Relaxed crystal structures

Mg2Zn (Cmcm), relaxed in r2SCAN:
{"group": "Cmcm", "cell": {"a": 3.142, "b": 15.281, "c": 4.765}, "sites": [["Mg", "4c", 0, 0.0928, 0.25], ["Mg", "4c", 0, 0.7828, 0.25], ["Zn", "4c", 0, 0.4404, 0.25]]}
